Relaxed surfaces of Tm2ZrS5 (Pnma)

Miller indices refer to the conventional cell with roughly a = 11.4 Å, b = 7.6 Å, c = 7.1 Å. A slab's termination, or an adsorbate's site, needn't be the most stable one. Unless it was free, the lattice is the bulk crystal's, which may come from another functional.

A (001) slab (40 S, 16 Tm and 8 Zr atoms), relaxed in r2SCAN+rVV10:
64
Lattice="7.617 0 0 0 11.4765 0 0 0 28.8397" pbc="T T F"
S 1.904 3.353 7.607
S 3.925 7.017 7.743
S 7.501 7.017 7.743
S 5.713 3.515 7.889
S 1.904 11.226 8.395
Zr 1.904 5.748 8.536
S 5.713 11.377 9.006
Tm 0.027 2.216 9.112
Tm 3.781 2.216 9.112
Tm 0.075 9.423 9.066
Tm 3.733 9.423 9.066
Zr 5.713 5.666 9.38
S 0.263 4.695 10.226
S 3.546 4.695 10.226
S 1.904 7.809 10.361
S 5.713 8.123 10.434
S 5.713 2.335 11.203
S 1.904 2.081 11.354
S 0.284 10.384 11.507
S 3.524 10.384 11.507
Zr 5.713 11.403 12.055
S 5.713 5.68 12.241
Tm 3.842 7.761 12.501
Tm 7.583 7.761 12.501
Tm 0.006 3.659 12.746
Tm 3.802 3.659 12.746
S 1.904 5.743 12.977
Zr 1.904 0.076 13.215
S 4.109 1.106 13.778
S 7.317 1.106 13.778
S 5.713 9.39 13.871
S 1.904 9.059 14.021
S 1.904 3.32 14.819
S 5.713 3.652 14.969
S 4.109 6.844 15.062
S 7.317 6.844 15.062
Zr 1.904 5.814 15.624
S 1.904 0.005 15.862
Tm 0.006 9.397 16.093
Tm 3.802 9.397 16.093
Tm 3.842 2.022 16.338
Tm 7.583 2.022 16.338
S 5.713 11.418 16.599
Zr 5.713 5.665 16.785
S 0.284 4.646 17.333
S 3.524 4.646 17.333
S 1.904 7.819 17.486
S 5.713 8.073 17.636
S 5.713 2.385 18.406
S 1.904 2.071 18.479
S 0.263 10.433 18.614
S 3.546 10.433 18.614
Zr 5.713 11.404 19.46
Tm 0.027 7.955 19.728
Tm 3.781 7.955 19.728
Tm 0.075 3.685 19.774
Tm 3.733 3.685 19.774
S 5.713 5.639 19.833
Zr 1.904 0.009 20.304
S 1.904 5.488 20.445
S 5.713 9.253 20.95
S 3.925 1.279 21.096
S 7.501 1.279 21.096
S 1.904 9.091 21.233

A (011) slab (40 S, 16 Tm and 8 Zr atoms), relaxed in r2SCAN+rVV10:
64
Lattice="10.4577 0 0 0 11.4765 0 0 0 25.5166" pbc="T T F"
S 6.553 0.954 8.018
Tm 2.107 2.335 8.031
Tm 7.336 3.403 8.031
S 1.324 4.784 8.018
S 9.739 2.163 8.056
S 4.51 3.575 8.056
S 5.384 6.897 8.903
S 0.155 10.318 8.903
S 3.377 0.063 8.979
S 8.606 5.676 8.979
Zr 8.44 0.083 9.374
Zr 3.211 5.655 9.374
S 2.52 8.127 9.795
S 7.749 9.088 9.795
Tm 10.152 7.816 10.102
Tm 4.923 9.399 10.102
Tm 4.865 1.962 10.278
Tm 10.094 3.776 10.278
S 2.053 2.4 10.582
S 7.281 3.339 10.582
Zr 6.652 5.89 10.893
Zr 1.423 11.325 10.893
S 9.618 1.15 11.248
S 4.389 4.588 11.248
S 6.556 0.057 11.253
S 1.327 5.682 11.253
S 8.647 6.793 12.108
S 3.418 10.422 12.108
S 5.427 7.819 12.276
S 0.198 9.396 12.276
Tm 2.502 7.793 12.532
Tm 7.731 9.422 12.532
Tm 7.636 2.055 12.985
Tm 2.408 3.683 12.985
S 4.712 2.081 13.241
S 9.941 3.658 13.241
S 1.492 1.054 13.409
S 6.721 4.684 13.409
S 3.583 5.795 14.264
S 0.521 6.888 14.269
S 5.75 10.327 14.269
S 8.812 11.42 14.264
Zr 3.487 0.152 14.624
Zr 8.716 5.587 14.624
S 8.086 8.138 14.935
S 2.857 9.077 14.935
Tm 5.273 7.701 15.238
Tm 0.045 9.514 15.238
Tm 10.445 2.077 15.414
Tm 5.216 3.661 15.414
S 7.619 2.389 15.722
S 2.39 3.349 15.722
Zr 1.699 5.822 16.143
Zr 6.928 11.393 16.143
S 6.762 5.801 16.537
S 1.533 11.414 16.537
S 4.755 1.159 16.613
S 9.984 4.58 16.613
S 3.586 6.693 17.498
S 0.399 7.902 17.46
Tm 8.032 8.074 17.485
Tm 2.803 9.141 17.485
S 5.628 9.313 17.46
S 8.815 10.522 17.498

A (103) slab (100 S, 40 Tm and 20 Zr atoms), relaxed in r2SCAN+rVV10 with the first 64 atoms held:
160
Lattice="7.617 0 0 0 35.1674 0 0 0 27.8639" pbc="T T F"
S 1.904 14.782 12.327
Zr 5.713 5.442 12.385
Zr 1.904 23.147 12.41
Tm 0.024 9.243 12.467
Tm 3.785 9.243 12.467
S 5.713 15.069 12.546
S 5.713 20.912 12.635
S 0.288 4.286 12.742
S 3.521 4.286 12.742
S 1.904 11.327 12.686
S 1.904 20.561 12.721
Tm 0.024 26.774 12.721
Tm 3.785 26.774 12.721
S 5.713 28.867 12.677
S 0.288 33.574 12.83
S 3.521 33.574 12.83
S 4.096 24.065 13.199
S 7.329 24.065 13.199
S 5.713 1.911 13.308
S 5.713 11.144 13.343
S 4.096 18.185 13.287
S 7.329 18.185 13.287
Tm 3.832 30.865 13.307
Tm 7.593 30.865 13.307
S 1.904 1.56 13.394
S 1.904 28.772 13.352
S 1.904 7.402 13.483
Tm 3.832 13.229 13.562
Tm 7.593 13.229 13.562
Zr 1.904 17.029 13.644
Zr 5.713 34.491 13.619
S 5.713 7.69 13.702
Zr 5.713 16.678 14.723
S 1.904 26.018 14.665
Zr 1.904 34.383 14.749
Tm 0.024 20.479 14.805
Tm 3.785 20.479 14.805
S 5.713 26.305 14.884
S 5.713 4.935 15.015
S 1.904 22.563 15.024
S 5.713 32.148 14.974
Tm 0.024 2.842 15.06
Tm 3.785 2.842 15.06
S 0.288 15.522 15.08
S 3.521 15.522 15.08
S 1.904 31.797 15.06
S 0.288 9.643 15.169
S 3.521 9.643 15.169
S 4.096 0.133 15.537
S 7.329 0.133 15.537
Tm 3.832 6.934 15.646
Tm 7.593 6.934 15.646
S 5.713 13.146 15.646
S 4.096 29.421 15.625
S 7.329 29.421 15.625
S 1.904 4.841 15.691
S 1.904 12.795 15.732
S 5.713 22.38 15.681
S 1.904 18.638 15.821
Tm 3.832 24.464 15.9
Tm 7.593 24.464 15.9
Zr 5.713 10.56 15.957
S 5.713 18.926 16.04
Zr 1.904 28.265 15.982
S 1.904 7.493 7.507
S 1.904 27.637 7.601
S 1.904 24.119 7.78
S 0.151 11.234 7.929
S 3.658 11.234 7.929
S 5.713 27.717 7.925
Tm 0.071 22.187 8.129
Tm 3.738 22.187 8.129
S 5.713 24.076 8.29
S 1.904 20.333 8.49
S 3.932 31.113 8.475
S 7.494 31.113 8.475
S 5.713 14.643 8.568
S 5.713 20.537 8.744
Tm 0.144 8.725 8.778
Tm 3.664 8.725 8.778
S 1.904 14.489 8.835
Tm 0.037 26.201 8.869
Tm 3.771 26.201 8.869
Zr 5.713 12.186 9.014
Zr 1.904 29.726 9.017
Zr 1.904 12.154 9.848
Zr 5.713 29.452 9.833
S 1.904 3.486 9.893
S 1.904 35.039 9.966
S 5.713 17.629 10.226
Tm 0.074 33.153 10.246
Tm 3.735 33.153 10.246
S 5.713 3.628 10.281
S 5.713 9.704 10.325
S 1.904 9.52 10.433
Tm 3.865 15.432 10.352
Tm 7.56 15.432 10.352
S 0.267 28.36 10.481
S 3.541 28.36 10.481
S 0.276 22.352 10.602
S 3.533 22.352 10.602
S 5.713 35.08 10.665
S 4.022 6.863 10.754
S 7.403 6.863 10.754
S 1.904 17.581 10.824
S 4.088 12.781 10.9
S 7.337 12.781 10.9
Tm 3.887 19.526 10.859
Tm 7.538 19.526 10.859
S 1.904 25.547 11.041
S 5.713 25.833 10.959
Tm 0.004 2.121 11.163
Tm 3.804 2.121 11.163
S 1.904 31.338 11.218
Zr 1.904 5.62 11.264
Zr 5.713 23.284 11.322
S 5.713 31.626 11.356
S 1.904 1.966 16.946
Zr 1.904 10.354 17.041
S 5.713 2.236 17.066
S 5.713 8.138 17.065
Zr 5.713 28.102 17.112
Tm 3.819 31.564 17.195
Tm 7.606 31.564 17.195
Tm 0.081 14.045 17.272
Tm 3.728 14.045 17.272
S 1.904 7.892 17.379
S 0.274 20.88 17.473
S 3.534 20.88 17.473
S 0.206 26.809 17.588
S 3.602 26.809 17.588
S 5.713 16.036 17.659
S 1.904 33.715 17.765
S 5.713 24.155 17.933
S 3.952 11.479 18.023
S 7.474 11.479 18.023
Tm 0.037 18.174 18
Tm 3.771 18.174 18
S 1.904 23.971 18.031
Tm 3.861 0.411 18.124
Tm 7.565 0.411 18.124
S 1.904 30.042 18.073
S 3.991 5.335 18.251
S 7.434 5.335 18.251
S 1.904 15.761 18.261
Zr 1.904 4.03 18.354
S 5.713 33.716 18.374
Zr 5.713 21.5 18.534
S 5.713 30.187 18.494
Zr 5.713 3.679 19.036
Zr 1.904 21.445 19.348
S 5.713 19.164 19.522
Tm 3.952 24.948 19.584
Tm 7.474 24.948 19.584
S 1.904 18.97 19.756
S 0.13 2.389 19.862
S 3.679 2.389 19.862
S 3.951 22.435 20.431
S 7.474 22.435 20.431
S 5.713 26.189 20.846

A (001) slab (60 S, 24 Tm and 12 Zr atoms), relaxed in r2SCAN+rVV10 with the first 40 atoms held:
96
Lattice="7.617 0 0 0 11.4765 0 0 0 36.0053" pbc="T T F"
S 4.096 1.121 13.778
S 7.329 1.121 13.778
S 5.713 9.396 13.868
S 1.904 9.07 14.024
S 1.904 3.332 14.816
S 5.713 3.658 14.971
S 4.096 6.859 15.062
S 7.329 6.859 15.062
Zr 1.904 5.8 15.647
S 1.904 0.023 15.871
Tm 0.024 9.414 16.081
Tm 3.785 9.414 16.081
Tm 3.832 2.063 16.341
Tm 7.593 2.063 16.341
S 5.713 11.454 16.551
Zr 5.713 5.676 16.776
S 0.288 4.618 17.36
S 3.521 4.618 17.36
S 1.904 7.819 17.451
S 5.713 8.145 17.607
S 5.713 2.407 18.398
S 1.904 2.081 18.554
S 0.288 10.356 18.645
S 3.521 10.356 18.645
Zr 5.713 11.414 19.23
S 5.713 5.716 19.454
Tm 3.832 7.801 19.664
Tm 7.593 7.801 19.664
Tm 0.024 3.676 19.924
Tm 3.785 3.676 19.924
S 1.904 5.761 20.134
Zr 1.904 0.062 20.358
S 4.096 1.121 20.943
S 7.329 1.121 20.943
S 5.713 9.396 21.034
S 1.904 9.07 21.19
S 1.904 3.332 21.981
S 5.713 3.658 22.137
S 4.096 6.859 22.228
S 7.329 6.859 22.228
S 1.904 3.359 7.606
S 3.925 7.025 7.743
S 7.501 7.025 7.743
S 5.713 3.52 7.889
S 1.904 11.232 8.397
Zr 1.904 5.754 8.535
S 5.713 11.384 9.009
Tm 0.028 2.222 9.112
Tm 3.781 2.222 9.112
Tm 0.073 9.429 9.066
Tm 3.735 9.429 9.066
Zr 5.713 5.673 9.378
S 0.263 4.702 10.224
S 3.546 4.702 10.224
S 1.904 7.816 10.363
S 5.713 8.128 10.432
S 5.713 2.342 11.204
S 1.904 2.088 11.351
S 0.282 10.391 11.507
S 3.526 10.391 11.507
Zr 5.713 11.411 12.058
S 5.713 5.687 12.241
Tm 3.841 7.765 12.501
Tm 7.585 7.765 12.501
Tm 0.008 3.67 12.743
Tm 3.801 3.67 12.743
S 1.904 5.751 12.986
Zr 1.904 0.08 13.213
Zr 1.904 5.819 22.792
S 1.904 0.012 23.019
Tm 0.008 9.408 23.262
Tm 3.801 9.408 23.262
Tm 3.841 2.026 23.505
Tm 7.585 2.026 23.505
S 5.713 11.426 23.765
Zr 5.713 5.673 23.947
S 0.282 4.652 24.498
S 3.526 4.652 24.498
S 1.904 7.827 24.654
S 5.713 8.08 24.801
S 1.904 2.078 25.643
S 5.713 2.39 25.573
S 0.263 10.44 25.781
S 3.546 10.44 25.781
Zr 5.713 11.412 26.628
Tm 0.073 3.691 26.94
Tm 3.735 3.691 26.94
Tm 0.028 7.96 26.893
Tm 3.781 7.96 26.893
S 5.713 5.645 26.996
Zr 1.904 0.016 27.47
S 1.904 5.494 27.608
S 5.713 9.259 28.116
S 3.925 1.286 28.262
S 7.501 1.286 28.262
S 1.904 9.097 28.4
